Relaxed point defects in Ag2HgSiSe4 (I-42m)

Each is one defect in a periodic cell, named by the atoms that it adds and removes. Nearby atoms may have rearranged, and its site needn't be the most stable one. Unless it was free, the lattice is the bulk crystal's, which may come from another functional.

Al in place of one Si atom (Ag12AlHg6Se24Si5, charge +1), relaxed in r2SCAN:
48
Lattice="2.9304 -8.7913 -6.024 2.9304 8.7913 -6.024 8.7913 -2.9304 6.024" pbc="T T T"
Ag 5.843 -2.796 -9.114
Se 7.198 1.37 -7.636
Se 7.056 -4.527 -7.521
Se 4.404 -1.369 -7.532
Se 10.359 -1.243 -7.442
Se 4.578 4.498 -7.422
Hg 9.084 -3.309 -6.435
Al 5.851 -0.01 -6.332
Si 5.88 -5.84 -6.013
Si 11.697 -0.019 -5.997
Hg 8.703 2.831 -6.048
Si 5.829 5.797 -5.966
Se 7.264 -7.08 -4.705
Se 4.696 -4.423 -4.674
Se 13.08 -1.228 -4.654
Se 10.429 -4.593 -4.577
Se 10.418 1.283 -4.613
Se 7.139 4.521 -4.596
Se 4.604 7.175 -4.628
Se 6.824 -0.849 -4.287
Se 5.006 0.854 -4.243
Ag 5.942 -8.694 -3.169
Ag 3.026 -5.702 -3.165
Ag 11.803 -2.877 -3.175
Ag 8.743 5.847 -2.961
Ag 8.753 -5.82 -2.933
Ag 5.995 -2.915 -2.922
Ag 2.91 0.048 -2.89
Ag 8.923 -0.002 -2.882
Ag 5.872 2.956 -2.914
Se 10.02 -7.53 -1.395
Se 4.155 -1.752 -1.388
Se 10.118 -1.78 -1.386
Se 1.617 1.677 -1.357
Se 10.053 4.165 -1.382
Se 7.495 -4.247 -1.295
Se 7.523 1.624 -1.338
Hg 11.336 0.279 -0.356
Hg 5.826 -0.111 -0.059
Hg 11.638 -5.886 -0.024
Hg 11.693 5.803 -0.041
Si 8.772 -2.954 0.094
Si 8.78 2.91 0.065
Se 7.475 -1.655 1.443
Se 10.123 -4.186 1.465
Se 10.045 1.651 1.482
Ag 8.825 -5.875 2.993
Ag 8.75 -0.031 3.041

Al in place of one Si atom (Ag32AlHg16Se64Si15, charge -1), relaxed in r2SCAN:
128
Lattice="11.7217 11.7217 0 -11.7217 11.7217 0 0 11.7217 12.048" pbc="T T T"
Hg -0.018 5.821 0.007
Si -2.937 8.773 0.005
Si 2.932 8.767 0.01
Hg -5.886 11.696 0.003
Hg 5.836 11.68 0.004
Si -2.941 14.639 0.009
Si 2.926 14.635 0.003
Hg -5.884 17.547 0.002
Hg -0.035 17.547 0.002
Hg 5.838 17.55 0.005
Hg -0.026 23.411 0.041
Se 1.67 4.217 1.393
Se -1.626 7.512 1.405
Se 4.24 7.51 1.417
Se -4.203 10.072 1.405
Se 1.661 10.076 1.398
Se 7.518 10.067 1.389
Se -7.483 13.382 1.392
Se -1.622 13.374 1.396
Se 4.238 13.378 1.405
Se 10.089 13.388 1.411
Se -4.201 15.937 1.418
Se 1.665 15.939 1.403
Se 7.525 15.936 1.402
Se -1.631 19.233 1.389
Se 4.236 19.238 1.402
Se 1.672 21.789 1.409
Ag -0.004 3.015 3.032
Ag -2.903 5.888 3.012
Ag 2.95 5.883 3.014
Ag -5.859 8.843 3.033
Ag 0.009 8.842 3.021
Ag 5.883 8.837 3.033
Ag -8.736 11.737 3.008
Ag -2.905 11.752 2.994
Ag 2.947 11.755 3
Ag 8.78 11.77 2.999
Ag -5.86 14.691 3.033
Ag 0.012 14.695 3.018
Ag 5.882 14.694 3.029
Ag -2.902 17.623 3.011
Ag 2.95 17.621 3.009
Ag 0.035 20.524 3.024
Se -1.336 22.118 4.535
Se 1.291 24.732 4.519
Se 1.264 7.131 4.606
Se -1.308 10.424 4.64
Se 4.55 10.43 4.628
Se -4.584 12.978 4.606
Se 1.271 12.989 4.616
Se 7.128 13.004 4.634
Se -7.166 16.284 4.647
Se -1.299 16.28 4.63
Se 4.554 16.282 4.63
Se -4.595 18.84 4.618
Se 1.29 18.842 4.635
Se 7.131 18.848 4.607
Se 10.394 16.287 4.663
Se 4.553 22.126 4.663
Hg -2.907 20.529 5.901
Hg 2.858 26.288 5.913
Si -0.005 11.704 6.023
Hg -2.961 14.624 6.006
Hg 2.913 14.624 6.049
Si -5.866 17.563 6.03
Si -0.005 17.569 6.025
Si 5.856 17.562 6.016
Hg -8.808 20.473 6.004
Hg 8.763 20.47 6.048
Si -5.861 23.425 6.023
Al -0.009 23.419 6.025
Si 5.85 23.424 6.023
Si -0.004 29.28 6.023
Hg 2.849 20.521 6.144
Hg -2.907 26.281 6.144
Se 1.308 10.443 7.418
Se -1.271 13.006 7.42
Se 4.585 12.997 7.43
Se -4.551 16.307 7.43
Se 1.3 16.299 7.431
Se 7.167 16.307 7.412
Se -7.129 18.867 7.428
Se -1.283 18.87 7.399
Se 4.597 18.862 7.413
Se 10.459 18.87 7.429
Se -4.555 22.149 7.399
Se 7.173 22.172 7.427
Se 4.593 24.743 7.4
Se 1.329 28.03 7.398
Se 1.331 22.139 7.524
Se -1.298 24.75 7.521
Ag 0.022 8.827 9.025
Ag -2.916 11.766 9.049
Ag -5.847 14.68 9.012
Ag 0.018 14.678 9.029
Ag 5.89 14.681 9.01
Ag -8.783 17.622 9.04
Ag -2.91 17.642 9.036
Ag 2.945 17.635 9.034
Ag 8.806 17.614 9.036
Ag 0.006 20.505 9.038
Ag 5.874 20.544 9.009
Ag -5.833 20.551 9.017
Ag 2.971 23.501 9.045
Ag 0.038 26.438 9.012
Ag 2.937 11.76 9.052
Ag -2.958 23.465 9.054
Se -1.665 15.919 10.63
Se 4.204 15.917 10.62
Se 7.484 19.212 10.64
Se -7.518 21.774 10.633
Se -1.667 21.769 10.632
Se 4.207 21.767 10.644
Se 10.065 21.78 10.638
Se 1.634 25.088 10.647
Se -1.665 27.638 10.642
Se 4.202 27.637 10.634
Se 1.622 13.352 10.662
Se -4.235 19.217 10.657
Se 1.636 19.203 10.674
Se -4.244 25.086 10.67
Se 7.481 25.079 10.654
Se 1.624 30.934 10.654
Si 8.781 20.49 12.035
Hg -0.019 23.414 12.014
Si -8.793 26.36 12.038
Si 8.785 26.355 12.042
Si 2.924 32.215 12.043

Al in place of one Si atom (Ag32AlHg16Se64Si15, atomic moments summing to 0.8 μB), relaxed in r2SCAN:
128
Lattice="11.7217 11.7217 0 -11.7217 11.7217 0 0 11.7217 12.048" pbc="T T T"
Hg -0.016 5.819 0.022
Si -2.944 8.762 0.009
Si 2.928 8.761 0.014
Hg -5.889 11.698 0.014
Hg 5.835 11.679 0.019
Si -2.946 14.633 0.013
Si 2.924 14.629 0.007
Hg -5.886 17.546 0.014
Hg -0.036 17.545 0.016
Hg 5.836 17.546 0.02
Hg -0.026 23.411 0.059
Se 1.671 4.206 1.4
Se -1.637 7.501 1.416
Se 4.232 7.5 1.424
Se -4.204 10.066 1.41
Se 1.661 10.068 1.408
Se 7.523 10.062 1.395
Se -7.494 13.373 1.4
Se -1.631 13.369 1.409
Se 4.233 13.373 1.415
Se 10.084 13.382 1.418
Se -4.206 15.93 1.422
Se 1.666 15.934 1.412
Se 7.529 15.928 1.411
Se -1.637 19.229 1.398
Se 4.23 19.234 1.413
Se 1.675 21.785 1.41
Ag -0.006 3.013 3.036
Ag -2.903 5.879 3.035
Ag 2.938 5.881 3.023
Ag -5.86 8.847 3.039
Ag 0.003 8.836 3.021
Ag 5.873 8.84 3.026
Ag -8.745 11.733 3.026
Ag -2.913 11.75 3.008
Ag 2.937 11.756 3.01
Ag 8.769 11.775 3.015
Ag -5.867 14.685 3.031
Ag 0.011 14.691 3.019
Ag 5.887 14.686 3.039
Ag -2.915 17.622 3.017
Ag 2.936 17.628 3.028
Ag 0.04 20.52 3.022
Se -1.332 22.116 4.53
Se 1.289 24.735 4.525
Se 1.266 7.134 4.616
Se -1.308 10.419 4.642
Se 4.549 10.427 4.63
Se -4.586 12.985 4.615
Se 1.27 12.992 4.625
Se 7.13 13.005 4.648
Se -7.16 16.287 4.644
Se -1.301 16.278 4.63
Se 4.553 16.276 4.629
Se -4.604 18.842 4.621
Se 1.288 18.85 4.648
Se 7.132 18.852 4.613
Se 10.399 16.278 4.669
Se 4.553 22.125 4.667
Hg -2.916 20.537 5.891
Hg 2.864 26.306 5.9
Hg 2.91 8.763 6.016
Si -0.008 11.702 6.025
Hg -2.956 14.629 6.018
Si -5.868 17.564 6.037
Si -0.007 17.563 6.027
Si 5.854 17.56 6.013
Si -5.87 23.425 6.027
Al -0.011 23.42 6.033
Si 5.851 23.426 6.027
Si -0.005 29.283 6.026
Hg 2.907 14.627 6.065
Hg 8.766 20.482 6.063
Hg 2.87 20.515 6.165
Hg -2.921 26.303 6.168
Se 1.299 10.439 7.425
Se -1.272 13.003 7.425
Se 4.582 12.997 7.435
Se -4.557 16.301 7.439
Se 1.293 16.295 7.439
Se 7.155 16.308 7.424
Se -7.135 18.865 7.435
Se -1.292 18.867 7.395
Se 4.602 18.853 7.424
Se 10.459 18.87 7.433
Se -4.565 22.143 7.403
Se 7.165 22.167 7.435
Se 4.586 24.744 7.398
Se 1.319 28.019 7.4
Se 1.324 22.123 7.533
Se -1.307 24.751 7.528
Ag 0.017 8.831 9.039
Ag -2.914 11.76 9.048
Ag -5.855 14.677 9.018
Ag 0.012 14.675 9.04
Ag 5.883 14.678 9.025
Ag -8.793 17.613 9.032
Ag -2.905 17.637 9.033
Ag 2.939 17.628 9.04
Ag 8.811 17.613 9.037
Ag -0.018 20.501 9.038
Ag 5.87 20.547 9.026
Ag -5.842 20.554 9.022
Ag -2.959 23.451 9.047
Ag 2.968 23.495 9.034
Ag 0.027 26.438 9.023
Ag 2.932 11.756 9.05
Se -1.665 15.916 10.638
Se 4.2 15.913 10.628
Se 7.484 19.205 10.643
Se -7.522 21.774 10.638
Se -1.673 21.766 10.644
Se 10.063 21.78 10.646
Se 4.197 27.635 10.64
Se 1.62 13.343 10.663
Se -4.24 19.208 10.656
Se 1.63 19.2 10.675
Se 4.201 21.767 10.652
Se -4.244 25.077 10.671
Se 1.633 25.079 10.651
Se 7.482 25.071 10.655
Se -1.672 27.637 10.652
Se 1.624 30.927 10.656
Hg -0.022 23.414 12.033
Si 8.782 26.349 12.044
Si -8.796 26.351 12.04
Si -2.941 32.207 12.038
Si 2.924 32.208 12.044

Pd in place of one Ag atom (Ag11Hg6PdSe24Si6, charge +3), relaxed in r2SCAN:
48
Lattice="2.9304 -8.7913 -6.024 2.9304 8.7913 -6.024 8.7913 -2.9304 6.024" pbc="T T T"
Pd 5.534 2.993 -9.06
Ag 5.901 -2.884 -8.988
Ag 8.797 0.096 -8.9
Se 6.957 1.44 -7.566
Se 4.524 -1.295 -7.41
Se 10.439 -1.315 -7.417
Se 7.025 -4.575 -7.316
Se 4.709 4.442 -7.275
Hg 8.785 2.877 -6.081
Hg 8.742 -2.959 -6.015
Si 5.768 0.058 -6.03
Si 5.76 -5.923 -5.933
Se 13.187 -1.302 -4.761
Se 10.573 -4.467 -4.666
Se 7.151 -1.181 -4.678
Se 7.138 -7.12 -4.565
Se 4.543 1.321 -4.565
Se 10.444 1.252 -4.632
Se 4.693 7.114 -4.56
Se 4.373 -4.632 -4.526
Se 7.279 4.557 -4.537
Ag 8.827 -5.661 -3.098
Ag 5.853 -2.923 -3.144
Ag 11.901 -2.817 -3.07
Ag 2.912 -0.056 -2.987
Ag 5.82 3.046 -2.966
Ag 8.743 0.063 -2.931
Ag 11.927 2.609 -2.942
Se 10.026 -7.447 -1.483
Se 10.042 -1.722 -1.496
Se 10.189 4.081 -1.521
Se 7.446 -4.21 -1.425
Se 4.26 -1.671 -1.406
Se 1.621 1.615 -1.411
Se 7.435 1.693 -1.378
Hg 0.147 -0.242 -0.147
Si 8.814 -8.766 -0.04
Hg 11.588 -5.821 -0.016
Si 8.755 -2.958 -0.003
Hg 5.833 -0.014 0.025
Si 8.828 2.918 -0.021
Si 3.087 -2.952 0.098
Hg 11.52 -0.193 0.098
Se 10.007 -4.225 1.45
Se 7.555 -1.596 1.39
Se 10.126 1.675 1.405
Ag 6.01 -2.871 3.09
Ag 8.816 0.057 3.052

Pd in place of one Ag atom (Ag11Hg6PdSe24Si6, atomic moments summing to 0.8 μB), loosely relaxed in r2SCAN:
48
Lattice="2.9304 -8.7913 -6.024 2.9304 8.7913 -6.024 8.7913 -2.9304 6.024" pbc="T T T"
Ag 5.893 -2.861 -9.027
Pd 5.876 2.964 -8.983
Se 7.019 1.361 -7.471
Se 7.091 -4.61 -7.438
Se 4.535 -1.296 -7.413
Se 10.393 -1.293 -7.417
Se 4.666 4.452 -7.417
Hg 8.748 -3.008 -6.068
Hg 8.773 2.862 -6.051
Si 5.808 -5.867 -5.997
Si 5.811 -0.005 -6.014
Si 11.733 -0.032 -6.014
Si 5.905 5.831 -6.003
Se 7.2 -1.226 -4.669
Se 7.138 -7.125 -4.616
Se 4.541 -4.568 -4.579
Se 10.47 -4.564 -4.636
Se 13.083 -1.253 -4.605
Se 4.568 1.288 -4.597
Se 10.471 1.28 -4.621
Se 7.216 4.593 -4.603
Se 4.625 7.149 -4.635
Ag 5.919 -2.892 -3.09
Ag 11.768 -2.888 -3.05
Ag 5.842 -8.705 -2.95
Ag 8.785 -5.791 -3.016
Ag 2.908 0.025 -2.981
Ag 8.811 0.052 -2.977
Ag 11.837 2.836 -2.961
Ag 5.886 2.968 -3.038
Se 10.036 -7.528 -1.433
Se 7.464 -4.211 -1.391
Se 4.211 -1.678 -1.43
Se 10.047 -1.692 -1.419
Se 1.595 1.642 -1.379
Se 7.466 1.639 -1.384
Se 10.09 4.146 -1.448
Hg 11.673 -5.913 -0.02
Si 8.77 -2.953 0.021
Hg 11.678 -0.062 -0.026
Hg 5.811 -0.043 -0.017
Si 8.79 2.906 -0.002
Hg 11.675 5.795 -0.014
Se 10.072 -4.22 1.415
Se 7.521 -1.623 1.405
Se 10.122 1.673 1.39
Ag 8.829 0.045 2.988
Ag 5.906 -2.878 3.07

Pd in place of one Ag atom (Ag11Hg6PdSe24Si6, charge +2, atomic moments summing to 0.8 μB), relaxed in r2SCAN:
48
Lattice="2.9304 -8.7913 -6.024 2.9304 8.7913 -6.024 8.7913 -2.9304 6.024" pbc="T T T"
Ag 5.894 -2.875 -8.996
Pd 5.521 2.995 -9.044
Ag 8.792 0.108 -8.904
Se 6.948 1.427 -7.555
Se 4.512 -1.294 -7.409
Se 10.434 -1.313 -7.42
Se 7.031 -4.578 -7.329
Se 4.706 4.456 -7.259
Hg 8.741 -2.975 -6.035
Si 5.76 0.043 -6.034
Si 5.769 -5.909 -5.934
Se 13.177 -1.316 -4.752
Se 10.57 -4.479 -4.67
Se 7.161 -1.183 -4.692
Se 7.14 -7.113 -4.561
Se 10.441 1.248 -4.642
Se 4.556 1.313 -4.561
Se 4.688 7.117 -4.559
Se 4.389 -4.626 -4.516
Se 7.273 4.562 -4.544
Ag 8.828 -5.665 -3.098
Ag 5.866 -2.91 -3.148
Ag 11.867 -2.811 -3.07
Ag 2.904 -0.034 -2.992
Ag 8.751 0.046 -2.95
Ag 5.827 3.034 -2.975
Ag 11.921 2.601 -2.944
Se 10.021 -7.465 -1.478
Se 10.033 -1.72 -1.468
Se 10.19 4.079 -1.512
Se 7.449 -4.203 -1.424
Se 4.254 -1.66 -1.406
Se 1.62 1.633 -1.399
Se 7.456 1.687 -1.378
Hg 5.852 -5.902 -0.064
Hg 0.15 -0.223 -0.147
Si 8.821 -8.775 -0.038
Hg 11.596 -5.841 -0.016
Si 8.752 -2.963 0.01
Hg 5.837 -0.007 0.019
Si 8.833 2.909 -0.016
Si 3.089 -2.931 0.095
Hg 11.538 -0.195 0.101
Se 7.545 -1.598 1.397
Se 10.139 1.676 1.406
Se 10.008 -4.235 1.453
Ag 8.825 0.062 3.033
Ag 6.004 -2.879 3.095

Pd in place of one Ag atom (Ag31Hg16PdSe64Si16, charge +1, atomic moments summing to 1.6 μB), relaxed in r2SCAN:
128
Lattice="11.7217 11.7217 0 -11.7217 11.7217 0 0 11.7217 12.048" pbc="T T T"
Si -2.873 2.967 0.027
Si -2.932 8.765 0.011
Si 2.924 8.767 0.009
Hg -5.86 11.667 0.003
Hg -0.024 11.695 0.022
Si -2.934 14.631 0.002
Si 2.935 14.632 0.006
Hg -0.008 17.556 0.012
Si -2.922 20.503 0.013
Si 2.939 20.495 0.009
Hg 5.823 11.706 0.078
Hg -5.843 17.545 0.056
Se 1.558 4.134 1.347
Se 4.177 7.448 1.424
Se -1.656 7.496 1.442
Se -4.208 10.053 1.411
Se 1.65 10.054 1.408
Se 7.535 10.084 1.431
Se -7.512 13.343 1.383
Se -1.634 13.368 1.409
Se 4.222 13.378 1.439
Se -4.189 15.922 1.426
Se 1.675 15.94 1.403
Se 7.55 15.964 1.407
Se -1.618 19.24 1.41
Se 4.25 19.237 1.411
Se 1.703 21.805 1.432
Se 10.238 13.451 1.451
Ag 2.803 5.786 2.94
Ag 8.858 11.809 2.926
Pd 0.004 3.095 3.023
Ag 0.022 8.792 3.035
Ag 5.844 8.793 2.966
Ag 2.936 11.72 3.016
Ag -2.942 11.75 2.996
Ag -5.886 14.673 2.989
Ag 0.017 14.694 3.011
Ag 5.899 14.708 3.008
Ag -2.916 17.629 3.015
Ag 2.968 17.61 3.011
Ag -0.003 20.603 3.02
Ag -8.827 11.839 3.093
Ag 8.899 17.501 3.093
Ag 5.888 20.529 3.069
Se 1.271 7.089 4.626
Se -1.294 10.433 4.599
Se 4.562 10.394 4.622
Se -4.595 13.007 4.604
Se 1.274 12.985 4.61
Se 7.123 12.957 4.587
Se -7.167 16.308 4.594
Se -1.299 16.292 4.625
Se 4.572 16.279 4.633
Se 7.176 18.814 4.601
Se -4.597 18.859 4.615
Se 1.257 18.852 4.579
Se -1.336 22.181 4.628
Se 4.544 22.173 4.601
Se 1.18 24.865 4.563
Se 10.427 16.143 4.711
Hg -2.934 8.795 5.975
Si -5.866 11.719 6.004
Si -0.003 11.7 6.014
Hg -2.941 14.637 6.024
Hg 2.911 14.618 6.029
Si -5.866 17.561 6.014
Si -0.002 17.574 6.012
Si 5.858 17.566 6.018
Hg -8.793 20.474 6.037
Hg 2.9 20.466 5.965
Si -5.875 23.408 6.01
Si -0.058 23.486 5.999
Si 0.018 29.247 6.045
Hg -8.749 14.674 6.053
Hg -2.971 20.481 6.051
Hg -3.095 26.266 6.144
Se 1.333 22.241 7.338
Se 1.272 10.397 7.412
Se -1.274 12.997 7.413
Se 4.593 12.998 7.415
Se -4.577 16.282 7.426
Se 1.301 16.304 7.414
Se 10.424 18.832 7.389
Se -7.133 18.85 7.428
Se -1.243 18.899 7.419
Se 4.597 18.896 7.396
Se -4.57 22.163 7.432
Se 7.148 22.152 7.398
Se 4.589 24.725 7.429
Se 7.133 16.324 7.473
Se -1.304 24.728 7.465
Se 1.331 28.02 7.466
Ag 2.95 11.699 8.988
Ag -2.944 11.75 9.009
Ag 0.009 14.677 9.019
Ag -2.933 17.646 8.985
Ag 2.962 17.619 8.999
Ag -5.848 20.528 9.033
Ag 5.88 20.542 9.035
Ag 11.693 20.495 9.024
Ag 0.073 20.615 8.975
Ag 5.831 14.678 9.063
Ag -8.731 17.615 9.102
Ag 8.809 17.641 9.079
Ag -2.937 23.44 9.093
Ag 2.952 23.459 9.073
Ag 5.951 26.314 9.076
Ag 0.018 26.398 9.05
Se 1.64 13.319 10.602
Se -1.646 15.958 10.616
Se 1.646 19.232 10.619
Se -7.513 21.775 10.639
Se 10.063 21.795 10.643
Se 4.253 27.602 10.646
Se 4.182 15.947 10.667
Se -4.218 19.212 10.651
Se 7.481 19.231 10.682
Se -1.636 21.756 10.653
Se 4.225 21.773 10.672
Se 7.573 25.045 10.743
Se -4.245 25.08 10.663
Se 1.635 25.067 10.671
Se -1.657 27.643 10.65
Se 1.635 30.944 10.663
Hg -0.057 17.663 11.987
Si -8.801 26.313 12.009
Hg 5.843 29.302 12.041
Hg 0.048 35.086 12.028

Pd in place of one Ag atom (Ag31Hg16PdSe64Si16, charge -1), relaxed in r2SCAN:
128
Lattice="11.7217 11.7217 0 -11.7217 11.7217 0 0 11.7217 12.048" pbc="T T T"
Hg 0.061 5.736 0.049
Si 2.93 8.772 -0.001
Hg -5.903 11.695 0.025
Si -8.813 14.639 0.025
Si 8.8 14.615 0.019
Hg 5.854 17.54 0.023
Si -2.941 20.489 0.001
Si 2.917 20.506 0.002
Hg 11.581 11.743 0.086
Se -1.6 7.496 1.368
Se 4.244 7.519 1.402
Se -4.189 10.072 1.389
Se 1.666 10.079 1.4
Se 7.536 10.086 1.405
Se -7.485 13.375 1.42
Se -1.615 13.372 1.393
Se 4.238 13.381 1.402
Se -4.191 15.931 1.403
Se 1.662 15.941 1.392
Se 7.521 15.925 1.413
Se -1.626 19.235 1.407
Se 4.238 19.24 1.394
Se 1.661 21.823 1.385
Se 1.616 4.13 1.494
Se 10.182 13.511 1.5
Ag 8.862 11.803 2.948
Ag -2.895 5.902 2.995
Ag 2.951 5.861 2.961
Ag 0.009 8.82 3.017
Ag 5.882 8.849 3.023
Ag -5.851 8.851 3.021
Ag -2.904 11.748 2.995
Ag -8.815 11.794 3.036
Ag 2.961 11.752 3.004
Ag -5.861 14.714 3.034
Ag 0.017 14.702 3.018
Ag -2.91 17.614 3.007
Ag 2.959 17.616 2.999
Ag 0.029 20.577 3.008
Pd 0.024 3.061 3.059
Ag 5.892 14.672 3.051
Se 1.174 24.772 4.532
Se 1.281 7.114 4.599
Se -1.302 10.421 4.637
Se 4.554 10.422 4.645
Se -4.584 12.985 4.608
Se 1.273 12.99 4.616
Se 7.166 12.978 4.625
Se -1.306 16.277 4.64
Se 4.554 16.283 4.635
Se 10.478 16.272 4.555
Se -4.593 18.845 4.619
Se 1.268 18.844 4.61
Se 7.13 18.849 4.611
Se -1.303 22.152 4.616
Se 4.546 22.155 4.629
Se -7.189 16.278 4.654
Si -0.004 11.703 6.024
Hg -2.961 14.612 6.039
Hg 2.915 14.62 6.044
Hg 8.84 14.696 5.965
Si -5.874 17.555 6.024
Si -0.004 17.562 6.024
Si 5.856 17.565 6.025
Si 11.708 17.555 6.009
Hg -8.831 20.465 6.021
Hg -2.938 20.496 6.007
Hg 2.911 20.476 6.049
Hg 8.771 20.462 6.048
Si -5.854 23.429 6.022
Si 0.017 23.433 5.999
Si 5.855 23.423 6.019
Hg 2.834 26.279 5.981
Se 1.314 10.456 7.429
Se -1.257 13.011 7.432
Se 4.603 13.009 7.43
Se -4.554 16.306 7.43
Se 1.3 16.298 7.433
Se 7.158 16.303 7.417
Se -7.124 18.868 7.426
Se -1.265 18.865 7.424
Se 4.589 18.865 7.428
Se 10.459 18.867 7.431
Se -4.553 22.166 7.428
Se 1.319 22.167 7.421
Se 7.171 22.165 7.421
Se -1.262 24.723 7.396
Se 4.6 24.734 7.408
Se 1.309 28.029 7.411
Ag 0.021 8.831 9.024
Ag -2.906 11.76 9.05
Ag -5.829 14.675 9.036
Ag 5.876 14.707 9.039
Ag -8.79 17.629 9.036
Ag 8.798 17.623 9.032
Ag 0.039 20.547 9.02
Ag 5.89 20.54 9.025
Ag -5.843 20.552 9.029
Ag -2.908 23.513 9.028
Ag 2.95 23.497 9.036
Ag 0.019 26.4 8.994
Ag 2.934 11.803 9.06
Ag 0.041 14.673 9.07
Ag -2.907 17.617 9.059
Ag 2.939 17.624 9.057
Se 4.192 15.921 10.646
Se -7.526 21.781 10.634
Se -1.661 21.781 10.622
Se 4.207 21.782 10.637
Se 10.057 21.763 10.644
Se -1.657 27.634 10.63
Se 4.202 27.641 10.635
Se 1.617 13.337 10.703
Se -1.665 15.913 10.653
Se -4.236 19.216 10.654
Se 1.625 19.219 10.67
Se 7.482 19.203 10.664
Se -4.238 25.075 10.659
Se 1.624 25.08 10.651
Se 7.494 25.062 10.663
Se 1.624 30.937 10.657
Si -2.922 20.485 12.041
Hg -0.019 23.398 12.04
Hg 5.842 23.41 12.042
Si -2.934 26.352 12.045
Si 2.927 26.355 12.044
Hg -5.89 29.259 12.035
Hg -0.034 29.28 12.046

One Se vacancy (Ag16Hg8Se31Si8), relaxed in HSE06+D3(BJ):
63
Lattice="-11.4897 0 0 -11.4897 -11.4897 0 5.7448 5.7448 11.9835" pbc="T T T"
Si -20.083 -8.596 0.046
Hg -17.117 -5.629 0.033
Si -14.304 -2.817 0.005
Hg -22.93 -11.442 0.064
Hg -17.179 -11.423 0.061
Hg -11.42 -5.692 0.061
Se -13.134 -9.855 1.376
Se -15.632 -7.347 1.385
Se -7.344 -4.144 1.385
Se -13.017 -4.036 1.446
Se -9.853 -1.647 1.376
Se -4.034 -1.529 1.446
Se -18.848 -9.878 1.467
Se -9.876 -7.361 1.467
Ag -14.17 -5.847 2.954
Ag -5.845 -2.683 2.954
Ag -11.164 -8.949 3.077
Ag -17.176 -8.619 3.114
Ag -8.617 -5.688 3.114
Ag -8.947 0.324 3.077
Ag -11.812 -2.483 3.191
Ag -2.481 -0.324 3.191
Se -11.45 0.037 4.049
Se -16.261 -4.773 4.299
Se -12.553 -7.11 4.528
Se -10.33 -4.262 4.514
Se -7.108 -1.066 4.528
Se -4.26 1.158 4.514
Se -18.781 -7.294 4.719
Hg -14.312 -8.57 5.915
Si -17.414 -5.926 5.93
Si -11.455 -5.672 5.929
Hg -8.568 -2.824 5.915
Si -5.669 0.032 5.929
Hg -9.104 2.383 5.863
Hg -14.876 -3.389 5.956
Si -10.88 0.607 6.183
Se -12.809 -4.336 7.216
Se -4.334 -1.321 7.216
Se -15.915 -6.962 7.298
Se -10.136 -6.833 7.302
Se -6.96 -4.428 7.298
Se -6.831 1.351 7.302
Se -10.13 -1.18 7.374
Se -1.177 1.357 7.374
Ag -11.566 -2.754 8.921
Ag -2.752 -0.079 8.921
Ag -8.436 0.077 8.926
Ag 0.079 3.051 8.926
Ag -14.251 -5.671 8.973
Ag -8.539 -5.638 9.01
Ag -5.669 -2.764 8.973
Ag -5.636 2.948 9.01
Se -9.928 -4.065 10.545
Se -4.062 1.56 10.545
Se -15.594 -4.107 10.609
Se -7.295 -1.54 10.622
Se -9.808 1.679 10.564
Se -7.289 4.198 10.6
Se -1.538 4.193 10.622
Se -13.045 -1.557 10.697
Si -8.607 -2.846 11.95
Si -2.844 2.881 11.95

As in place of one Se atom (Ag12AsHg6Se23Si6, charge +1), relaxed in r2SCAN:
48
Lattice="2.9304 -8.7913 -6.024 2.9304 8.7913 -6.024 8.7913 -2.9304 6.024" pbc="T T T"
Ag 5.836 -2.917 -9.083
Se 7.127 -4.553 -7.458
Se 4.857 4.313 -7.514
Se 4.651 -1.379 -7.351
Se 9.706 -0.712 -7.234
As 7.733 0.862 -7.154
Si 5.851 -5.869 -6.088
Si 6.004 -0.249 -5.863
Si 11.472 0.256 -5.896
Hg 8.643 2.99 -5.859
Hg 8.646 -3.079 -5.802
Se 4.322 7.064 -4.924
Se 4.398 -4.707 -4.755
Se 4.751 1.318 -4.806
Se 7.177 -7.09 -4.679
Se 12.878 -1.084 -4.671
Se 10.584 -4.46 -4.607
Se 7.014 4.616 -4.513
Se 10.476 1.565 -4.361
Se 7.104 -1.494 -4.307
Ag 5.212 -8.485 -3.64
Ag 8.774 -5.627 -3.113
Ag 3.175 0.093 -3.101
Ag 5.663 -3.333 -2.97
Ag 8.85 0.021 -3.036
Ag 11.998 -2.853 -2.936
Ag 5.792 2.801 -2.935
Ag 3.56 -6.282 -2.796
Se 9.844 -7.483 -1.458
Se 1.703 1.615 -1.513
Se 4.254 -1.695 -1.436
Se 10.09 -1.707 -1.437
Se 7.513 1.621 -1.382
Se 10.124 4.211 -1.423
Se 7.484 -4.253 -1.274
Hg 11.506 -11.419 -0.151
Hg 11.67 0.053 -0.211
Hg 11.521 -5.867 -0.136
Si 2.939 -2.946 -0.049
Si 8.807 -2.92 0.036
Hg 5.848 -0.06 -0.005
Si 8.79 2.933 -0.022
Se 10.177 -4.132 1.428
Se 7.591 -1.55 1.429
Se 10.077 1.626 1.352
Ag 6.126 -3.216 2.724
Ag 8.804 0.134 3.135
Ag 9.162 -5.774 3.236
